Relaxed surfaces of Ba8In8O19 (Cm)

Miller indices refer to the conventional cell with roughly a = 8.7 Å, b = 16.7 Å, c = 8.5 Å, beta = 91.6°. A slab's termination, or an adsorbate's site, needn't be the most stable one. Unless it was free, the lattice is the bulk crystal's, which may come from another functional.

A (010) slab (16 Ba, 16 In and 38 O atoms), relaxed in r2SCAN with the first 31 atoms held:
70
Lattice="8.4974 0 0 -0.2513 8.6286 0 0 0 32.3033" pbc="T T F"
O 3.024 0.067 13.784
In 2.754 2.16 13.784
In 5.752 2.6 13.784
O 6.911 4.361 13.784
In 6.449 6.385 13.784
In 1.727 6.909 13.784
O 8.224 7.465 13.784
O 6.41 1.898 15.638
O 1.789 2.446 15.609
O 2.039 6.179 15.663
O 5.775 6.688 15.682
Ba 8.401 0.16 16.084
Ba -0.119 4.315 16.06
Ba 4.024 8.624 16.107
Ba 4.015 4.518 16.196
O 2.104 0.071 17.775
O 4.127 2.248 17.794
O 6.226 4.38 17.785
O 8.256 6.576 17.816
In 1.997 2.232 17.889
In 6.265 2.225 17.887
O 8.381 2.262 18.048
In 1.872 6.546 17.975
In 6.139 6.539 17.977
O 6.352 0.065 18.079
O 1.979 4.385 18.089
O 4.001 6.562 18.069
Ba 4.14 0.204 19.668
Ba 0.007 0.001 19.804
Ba 4.15 4.31 19.756
Ba 8.275 4.474 19.779
Ba 4.194 0.02 7.936
O 6.215 0.027 9.411
O 3.988 6.604 9.392
O 2.177 0.006 9.526
O 4.126 2.073 9.463
O 1.954 4.353 9.62
In 1.963 2.23 9.703
O 8.371 2.189 9.723
In 1.807 6.456 9.739
In 6.278 2.218 9.771
In 6.147 6.482 9.783
O 6.192 4.344 9.894
O 8.224 6.535 9.987
Ba 3.989 4.419 11.19
Ba 8.402 0.125 11.363
Ba -0.12 4.26 11.431
Ba 3.956 8.612 11.457
O 6.298 1.824 11.923
O 1.907 2.312 11.893
O 2.132 6.252 11.898
O 5.699 6.712 11.913
O 2.191 1.899 20.183
O 5.897 2.31 20.216
O 6.242 6.278 20.241
O 1.707 6.727 20.238
O 8.383 3.134 21.975
In 6.597 2.017 22.103
In 1.905 2.593 22.066
In 2.63 6.497 22.118
O 7.158 0 22.227
O 3.036 4.356 22.188
In 5.591 6.924 22.151
O 1.204 6.591 23.606
O 6.138 5.747 23.761
O 1.894 2.009 24.007
O 6.209 2.585 24.01
Ba 8.234 4.492 24.091
Ba 0.312 0.049 24.178
Ba 4.295 3.998 24.335

A (010) slab (16 Ba, 16 In and 38 O atoms), relaxed in r2SCAN with the first 28 atoms held:
70
Lattice="8.4974 0 0 -0.2513 8.6286 0 0 0 32.4781" pbc="T T F"
O 6.285 6.212 13.945
O 1.663 6.76 13.916
O 2.165 1.865 13.97
O 5.901 2.374 13.989
Ba 0.007 0.001 14.367
Ba 4.15 4.31 14.415
Ba 8.275 4.474 14.391
Ba 4.14 0.204 14.503
O 6.352 0.065 16.092
O 8.381 2.262 16.123
O 1.979 4.385 16.082
O 4.001 6.562 16.102
In 1.872 6.546 16.196
In 6.139 6.539 16.194
In 1.997 2.232 16.282
In 6.265 2.225 16.284
O 2.104 0.071 16.396
O 4.127 2.248 16.376
O 6.226 4.38 16.386
O 8.256 6.576 16.355
Ba 4.015 4.518 17.975
Ba 8.401 0.16 18.087
Ba -0.119 4.315 18.111
Ba 4.024 8.624 18.064
O 6.41 1.898 18.533
O 2.039 6.179 18.508
O 5.775 6.688 18.489
O 1.789 2.446 18.562
O 3.509 2.187 7.631
In 1.69 2.667 7.927
O 8.394 3.178 8.311
O 7.907 7.098 8.345
O 4.191 6.266 8.364
In 6.1 6.461 8.47
Ba 3.722 0.072 9.27
Ba 4.352 3.836 9.705
Ba 8.378 0.486 9.85
O 2.103 2.045 10.118
Ba 0.271 5.121 10.081
O 5.508 1.706 10.376
O 6.296 5.666 10.502
O 1.575 7.4 10.629
O 2.738 4.471 11.859
O 8.277 3.059 11.998
In 6.506 1.945 12.113
In 1.812 2.604 12.083
In 2.722 6.607 12.126
In 5.633 6.89 12.09
O 6.917 8.566 12.088
In 2.847 2.293 20.352
In 5.759 2.575 20.388
O 7.043 4.252 20.39
In 6.381 6.259 20.366
In 1.687 6.918 20.395
O 8.151 7.373 20.48
O 2.863 0.157 20.619
O 1.7 3.086 21.849
O 6.422 1.352 21.976
O 5.382 6.021 22.102
Ba 0.396 0.807 22.397
O 1.977 6.36 22.36
Ba 8.252 4.801 22.628
Ba 4.226 8.15 22.773
Ba 3.597 4.386 23.208
In 6.226 2.146 24.008
O 4.316 1.952 24.114
O 8.033 2.784 24.133
O 8.269 7.492 24.167
In 1.564 6.982 24.552
O 3.384 6.501 24.847

A (001) slab (16 Ba, 16 In and 38 O atoms), relaxed in r2SCAN with the first 37 atoms held:
70
Lattice="8.6322 0 0 4.3161 8.296 0 0 0 32.7875" pbc="T T F"
Ba 8.386 2.276 12.127
Ba 4.069 6.02 12.127
In 2.293 0 14.047
O 6.461 1.825 13.979
O 10.777 6.471 13.979
O 4.078 3.991 14.226
In 6.242 4.105 14.182
In 10.558 4.191 14.182
O 8.394 4.305 14.226
O 1.553 1.879 14.339
O 5.869 6.417 14.339
In 6.148 0 14.936
O 4.047 0 15.144
Ba 8.468 2.412 16.265
O 6.196 4.011 16.311
O 10.512 4.285 16.311
Ba 4.152 5.884 16.265
Ba 3.94 2.324 16.394
Ba 8.256 5.972 16.394
In 6.5 0 17.945
O 1.954 1.898 18.088
O 6.27 6.398 18.088
In 6.11 4.103 18.447
In 10.426 4.193 18.447
O 8.265 4.001 18.471
O 3.949 4.295 18.471
O 5.779 1.854 18.583
O 10.095 6.442 18.583
In 1.631 0 18.752
O 8.227 0 19.156
Ba 3.984 2.3 20.522
Ba 8.3 5.996 20.522
O 2.659 0 20.558
Ba 8.138 2.276 20.621
O 10.401 4.032 20.564
O 6.085 4.264 20.564
Ba 3.822 6.02 20.621
Ba 4.532 1.879 8.226
In 11.317 7.881 9.364
O 2.381 1.967 9.496
O 4.598 3.895 9.573
O 6.922 6.566 9.673
O 8.437 3.885 10
In 10.553 3.973 9.965
In 6.491 4.578 9.953
O 5.527 0.817 10.135
O 10.794 6.006 10.117
In 1.894 0.074 10.234
O 12.863 8.282 10.78
Ba 8.712 6.186 11.885
Ba 4.344 2.25 12.019
O 6.29 4.294 12.046
O 2.883 0.062 12.072
O 2.069 3.902 12.059
O 6.329 1.876 22.508
O 10.501 6.434 22.509
In 2.029 0.024 22.561
O 1.139 1.846 22.745
O 3.85 4.021 22.652
In 10.332 4.048 22.695
In 5.995 4.12 22.695
O 8.158 4.31 22.656
O 5.584 6.455 22.957
In 5.847 0.033 23.249
O 8.138 8.219 23.564
Ba 8.167 2.444 24.631
Ba 8.096 5.947 24.683
O 6.218 4.188 24.831
O 10.1 4.283 24.807
Ba 3.861 5.344 24.778

A (110) slab (16 Ba, 16 In and 38 O atoms), relaxed in r2SCAN with the first 26 atoms held:
70
Lattice="8.4974 0 0 -0.1257 9.3507 0 0 0 30.2774" pbc="T T F"
O 6.033 8.492 12.539
Ba 3.898 3.908 12.779
Ba 8.024 4.004 12.913
O 1.412 8.719 13.038
O 1.727 2.464 13.614
In 2.377 6.968 13.627
O 5.975 2.191 13.75
In 5.375 7.171 14.017
O 6.033 5.202 14.249
Ba 8.127 0.631 14.489
Ba 3.763 0.846 14.606
O 1.412 5.481 14.722
In 1.62 3.36 15.585
In 5.888 3.358 15.577
O 3.75 3.451 15.555
O 6.534 7.984 15.58
O 8.004 3.232 15.684
O 1.788 1.139 16.325
Ba 8.001 5.943 16.589
O 5.524 1.391 16.768
Ba 3.638 5.916 16.832
O 5.849 4.442 17.442
In 6.072 8.918 17.375
O 1.602 4.175 17.587
In 1.35 9.16 17.84
O 1.662 7.155 18.059
O 8.093 8.692 7.946
O 3.876 8.911 7.927
O 6.34 3.382 8.143
In 1.748 8.308 8.171
In 5.964 8.4 8.184
O 2.207 6.434 8.748
Ba 8.227 1.896 8.968
Ba 4.191 2.122 8.971
O 5.843 6.772 9.439
In 6.417 4.8 9.559
O 6.125 0.453 9.76
O 1.773 0.1 9.904
In 1.636 5.09 10.138
O 2.001 3.082 10.263
O 8.148 5.316 10.618
Ba 3.88 8.013 10.724
Ba 8.019 7.975 10.95
O 5.723 3.414 11.009
In 1.778 1.319 11.733
O 8.153 1.427 11.716
O 3.878 1.182 11.832
In 6.014 1.335 11.782
O 2.57 5.966 11.787
Ba 3.734 2.652 18.274
O 5.358 7.278 18.336
O 7.875 9.325 18.274
Ba 7.756 2.63 18.436
O 7.902 5.243 19.408
O 3.668 5.256 19.44
In 1.516 5.388 19.416
In 5.799 5.425 19.407
O 2.356 0.685 19.515
O 5.652 0.429 19.981
Ba 3.688 7.951 20.229
O 5.758 3.482 20.652
Ba 7.653 8.284 20.711
O 1.651 3.604 20.787
In 1.811 1.631 21.303
O 1.546 6.43 21.294
In 5.001 1.704 21.383
O 5.787 6.375 21.357
O 8.431 1.222 21.835
Ba 7.909 4.485 21.858
Ba 3.628 4.93 21.962

A (130) slab (24 Ba, 24 In and 57 O atoms), relaxed in r2SCAN with the first 39 atoms held:
105
Lattice="8.4974 0 0 -0.377 15.3734 0 0 0 29.5998" pbc="T T F"
O 6.1 5.16 12.297
In 2.377 12.715 12.387
O 1.853 5.001 12.556
In 5.375 13.086 12.625
O 2.039 1.739 12.974
O 5.775 2.179 13.233
Ba 3.898 9.639 13.176
Ba 8.024 9.79 13.245
O 8.13 6.993 13.509
In 1.746 6.882 13.626
In 6.013 6.875 13.624
O 6.534 14.569 13.575
O 3.875 6.845 13.715
O 6.033 11.494 13.807
Ba 4.024 4.038 13.919
Ba 8.15 4.163 14.027
O 1.412 11.971 14.078
O 1.727 8.803 14.62
In 6.449 0.899 14.667
O 5.975 8.634 14.873
In 1.727 1.34 14.95
O 8.224 1.808 15.25
O 6.159 5.386 15.341
Ba 8.001 13.301 15.467
O 1.537 5.831 15.661
Ba 3.638 13.399 15.691
O 3.75 10.625 15.811
O 2.772 2.844 15.914
In 1.62 10.561 15.882
In 5.888 10.556 15.876
O 8.004 10.5 16.032
O 1.662 15.085 16.138
Ba 8.127 7.649 16.29
Ba 3.763 7.893 16.285
O 5.775 0.13 16.429
In 2.503 4.606 17.044
O 5.849 12.425 16.954
O 1.602 12.265 17.213
In 5.5 4.977 17.281
In 6.171 5.753 7.741
O 1.515 13.21 8.03
O 1.682 10.194 8.49
Ba 8.305 2.601 8.703
Ba 3.908 2.712 8.657
Ba 3.566 11.822 8.675
O 5.743 10.53 8.782
Ba 8.049 11.818 8.8
O 3.804 15.173 8.87
O 7.798 15.237 8.853
In 1.569 14.849 9.125
O 6.147 4.178 9.173
O 6.398 7.121 9.247
In 5.801 14.984 9.259
O 1.732 4.291 9.387
O 1.943 1.426 9.868
In 6.278 9.047 10.012
O 6.139 1.466 10.222
In 1.6 9.453 10.33
O 8.089 9.875 10.679
O 6.065 13.515 10.723
Ba 8.323 6.088 10.816
Ba 4.007 6.211 10.886
O 3.979 3.318 11.176
O 2.728 11.036 11.219
O 1.546 14.173 11.223
In 1.847 3.317 11.264
In 6.121 3.31 11.266
O 8.231 3.164 11.385
O 1.958 7.809 11.486
Ba 8.37 0.391 11.687
Ba 3.976 0.647 11.662
O 5.662 8.256 11.831
O 1.9 9.137 17.642
Ba 4.015 1.496 17.817
Ba 8.104 1.708 17.835
O 5.546 9.525 17.887
O 6.672 6.454 18.126
O 7.879 14.373 18.149
In 1.486 14.119 18.232
In 5.775 14.129 18.228
O 6.085 3.272 18.303
O 3.63 14.115 18.301
O 1.355 3.678 18.499
Ba 3.712 11.229 18.657
Ba 7.836 11.318 18.656
In 6.158 8.172 19.292
O 1.993 0.523 19.414
In 1.522 8.484 19.603
O 8.02 8.988 19.65
O 5.985 0.647 19.701
O 5.826 13.155 20.101
In 1.782 2.478 20.19
O 1.849 6.591 20.206
Ba 7.935 5.471 20.269
O 1.381 13.075 20.262
In 6 2.6 20.401
O 8.31 2.181 20.642
O 3.743 2.684 20.631
O 2.382 10.104 20.59
Ba 3.707 14.616 20.807
Ba 7.806 14.814 20.806
O 5.654 7.092 20.861
Ba 3.962 5.509 21.345
O 6.148 4.212 21.527
In 1.465 11.527 21.72

A (13-1) slab (24 Ba, 24 In and 57 O atoms), relaxed in r2SCAN with the first 41 atoms held:
105
Lattice="11.9352 0 0 -2.8386 12.399 0 0 0 28.13" pbc="T T F"
Ba 2.844 0.222 11.809
Ba 8.822 0.24 11.856
O 1.403 2.566 12.02
O 4.393 2.624 12.009
O 7.376 2.561 12.01
O 10.347 2.606 11.997
In 6.039 8.633 12.337
Ba -0.081 4.965 12.513
Ba 5.876 5.01 12.536
In 0.432 8.448 12.503
O 8.046 8.233 12.696
O 2.769 5.108 13.015
O 8.715 5.073 13.013
In -0.128 1.507 13.11
In 5.832 1.579 13.163
O -0.028 10.334 13.26
O 5.793 10.42 13.282
O 4.896 7.345 13.496
O -0.895 7.228 13.601
In 2.821 7.064 13.75
Ba 8.952 10.492 13.759
Ba 3.008 10.596 13.815
In 9.027 6.873 13.921
O 1.361 0.496 14.237
O 4.344 0.489 14.299
O 7.315 0.507 14.256
O 10.306 0.48 14.293
Ba 8.879 2.802 14.34
Ba 2.887 2.848 14.45
O -0.271 3.314 14.571
O 5.843 3.327 14.658
In -0.038 11.638 15.155
In 5.937 11.683 15.233
O 2.769 7.589 15.771
O 8.715 7.587 15.806
Ba 5.876 8.056 15.919
Ba -0.081 8.074 15.966
O -1.527 10.395 16.121
O 1.444 10.439 16.107
O 4.435 10.399 16.13
O 7.426 10.457 16.12
O 5.292 7.087 7.689
O 0.585 7.088 7.755
Ba 6.227 9.357 8.177
O 5.104 0.385 8.306
In 3.192 0.891 8.433
Ba 0.033 9.435 8.399
In 9.396 0.583 8.499
Ba 2.943 7.009 8.852
O 8.733 9.535 8.948
O -0.988 11.851 8.89
O 2.484 9.544 9.07
O 5.222 11.533 9.215
O 2.667 2.542 9.343
In 5.961 6.112 9.289
O 8.733 2.224 9.445
In -0.124 6.192 9.38
In 8.975 11.456 9.485
In 3.171 11.351 9.621
Ba 5.969 2.526 9.8
Ba 0.034 2.678 9.813
O 4.48 4.983 10.144
O 10.392 4.976 10.147
O 1.384 5.042 10.166
O 7.432 5.066 10.153
O 6.101 7.984 10.369
Ba 8.911 7.41 10.489
O -0.396 7.979 10.564
In 8.862 3.778 11.037
In 2.916 3.929 11.147
O 8.886 12.308 11.344
O 2.89 12.321 11.419
In 0.064 3.976 16.499
O 2.113 3.677 16.701
In 6.199 3.822 16.701
Ba 5.714 0.339 16.815
Ba 11.728 0.385 16.803
O 2.771 0.501 17.05
O 8.709 0.518 17.052
O 5.556 5.731 17.144
O 0.039 5.859 17.254
In 8.842 9.411 17.353
In 2.883 9.459 17.423
O 10.67 2.894 17.63
Ba 2.87 5.993 17.673
In 8.614 2.449 17.791
In 2.869 2.284 18.103
O 4.942 2.734 18.088
O 4.41 8.202 18.323
O -1.517 8.282 18.303
O 7.314 8.255 18.332
Ba 8.92 6.108 18.437
O 1.42 8.248 18.468
Ba 5.81 10.739 18.594
Ba -0.319 10.753 18.6
O 9.015 11.091 18.608
O 3.153 11.105 18.657
In 5.847 6.949 18.961
In -0.049 7.039 19.101
O 1.654 2.611 19.642
O 8.562 2.579 19.83
O 6.72 5.55 20.053
Ba -0.666 3.19 20.201
O -0.997 5.663 20.153
Ba 6.287 3.211 20.343

A (11-1) slab (16 Ba, 16 In and 38 O atoms), relaxed in r2SCAN with the first 26 atoms held:
70
Lattice="9.3516 0 0 -3.8699 11.2904 0 0 0 27.3352" pbc="T T F"
In 4.498 1.764 11.645
O 2.52 1.142 11.903
O 0.548 6.798 11.918
In 2.556 7.156 11.885
O -0.49 1.554 12.203
O -1.437 4.392 12.164
O -2.431 7.192 12.197
O -3.346 10.031 12.167
Ba 5.377 5.135 13.139
Ba 3.403 10.777 13.105
O 5.809 2.27 13.191
O 3.881 7.94 13.223
In 7.957 2.862 13.661
In 6.104 8.544 13.674
O 0.715 3.737 14.114
Ba -0.718 6.19 14.148
Ba 1.295 0.597 14.224
O -1.123 9.261 14.186
O 8.089 1.333 15.128
O 6.167 6.998 15.14
O 7.13 4.166 15.186
O 5.207 9.81 15.187
In 2.25 4.003 15.426
O 4.083 4.892 15.433
O 2.114 10.371 15.453
In 0.351 9.279 15.659
O 1.04 10.516 8.091
Ba 2.749 1.679 8.271
O 3.166 4.133 8.385
In -0.545 9.375 8.507
Ba 1.548 6.115 8.667
O -0.828 7.561 9.209
O -2.019 10.393 9.402
O 0.808 1.969 9.513
O -0.16 4.736 9.592
In 2.432 10.272 9.656
O 6.055 5.597 9.838
O 4.281 11.024 9.771
Ba 7.78 2.641 9.901
In 4.516 4.251 9.92
O 2.743 8.226 10.035
Ba 5.497 8.268 10.099
In -1.361 5.984 10.724
In 0.652 0.343 10.785
O 3.322 5.33 11.321
O 1.4 11.077 11.281
Ba 1.273 3.685 11.579
Ba -0.59 9.411 11.783
Ba 5.367 1.885 15.593
Ba 3.55 7.704 15.83
O 2.792 2.016 15.933
In 6.024 5.403 16.587
In 4.167 11.084 16.604
O 1.332 4.873 17.068
Ba -0.808 3.221 17.271
In 0.412 6.785 17.384
O -0.506 10.343 17.375
O 0.374 0.786 17.544
O -1.484 6.076 17.502
Ba -2.877 8.618 17.484
In 2.379 0.867 17.647
O 4.864 6.623 17.799
O 4.021 9.437 17.815
O 5.846 3.742 17.954
O 6.596 0.836 18.057
In 5.257 2.072 18.844
Ba 3.257 5.223 18.859
Ba 1.88 9.692 18.885
O 1.63 7.21 18.964
O 3.305 1.948 19.209

A (201) slab (24 Ba, 24 In and 57 O atoms), relaxed in r2SCAN with the first 41 atoms held:
105
Lattice="12.7198 0 0 -1.8983 12.5773 0 0 0 27.2063" pbc="T T F"
Ba 4.092 4.358 11.641
Ba 7.123 7.88 11.641
O -0.585 6.129 11.702
O 4.674 12.242 11.702
Ba 1.933 1.519 11.766
Ba 9.608 10.44 11.766
O -0.862 9.207 12.368
O 1.589 12.056 12.368
O 2.368 8.907 12.483
In 5.233 1.026 12.621
O 1.423 4.054 12.632
In 10.588 7.249 12.621
O 7.025 10.565 12.632
O 6.934 2.57 12.719
O 9.315 5.337 12.719
O 11.062 1.426 12.922
In 7.373 4.6 12.896
In 0.823 10.236 12.881
Ba 8.567 0.57 13.537
Ba 11.537 4.021 13.537
O 3.857 2.335 13.588
Ba 1.366 6.734 13.633
O 9.088 8.415 13.588
Ba 4.367 10.221 13.633
O 3.596 5.404 14.297
O 6.015 8.215 14.297
O 5.846 0.235 14.538
In 12.062 0.566 14.525
O 1.14 1.524 14.495
In 2.339 3.519 14.524
O 11.462 6.762 14.538
In 7.691 9.739 14.524
O 9.485 11.223 14.495
In 5.491 6.22 14.63
O 0.72 10.324 14.946
Ba 3.261 0.259 15.443
Ba 11.052 9.314 15.443
O 0.812 4.621 15.504
O 6.374 11.085 15.504
Ba 5.745 2.819 15.568
Ba 8.892 6.476 15.568
O 10.415 7.673 8.008
Ba 2.523 5.933 8.215
Ba 5.326 9.259 8.176
O 2.791 0.723 8.442
O 4.762 4.245 8.6
O 6.953 7.16 8.718
O 2.785 8.608 8.791
In 3.673 2.498 8.913
O 0.257 5.744 8.901
In 8.765 8.308 8.858
O 5.078 11.59 8.936
In 0.859 0.014 9.018
O 8.192 3.89 8.961
In 6.635 5.146 9.115
Ba 10.34 5.259 9.44
Ba -0.403 8.292 9.637
O 7.707 9.863 9.691
Ba 7.293 1.654 9.774
Ba 2.515 11.544 9.79
O 2.172 3.451 9.905
O -0.301 10.949 9.929
O 4.608 1.712 10.644
O 9.363 0.425 10.719
O 11.708 3.353 10.716
In 0.698 4.764 10.694
In 3.241 8.171 10.749
In 6.216 11.138 10.667
In 11.126 1.427 10.767
O 9.682 7.891 10.789
O 2.588 6.249 10.864
O 5.014 9.187 10.88
O 6.386 5.404 11.207
O 11.019 1.464 16.096
O 7.949 1.416 16.327
O 10.608 4.506 16.342
O 1.242 7.533 16.409
O 3.559 10.23 16.41
In -0.496 6.053 16.464
In 4.765 12.164 16.467
O 3.013 3.012 16.561
O 8.286 9.156 16.575
In 1.676 9.503 16.618
In 9.403 2.853 16.698
O 7.709 4.304 16.789
O 5.259 6.419 16.849
Ba 0.228 2.73 17.281
Ba 2.723 5.578 17.263
Ba 5.712 9.05 17.263
Ba 8.16 11.943 17.283
O 5.18 0.872 17.41
O 10.734 7.326 17.416
In 6.523 5.331 18.07
In 3.773 2.076 18.247
In 9.332 8.536 18.25
O 0.102 5.102 18.279
O 5.794 11.721 18.28
O 2.089 0.717 18.363
O 10.425 10.408 18.371
In -0.272 11.176 18.382
O 5.227 3.64 18.679
O 8.004 6.857 18.682
O 9.622 2.661 18.77
Ba 7.328 1.571 19.014
Ba 10.365 5.097 19.013
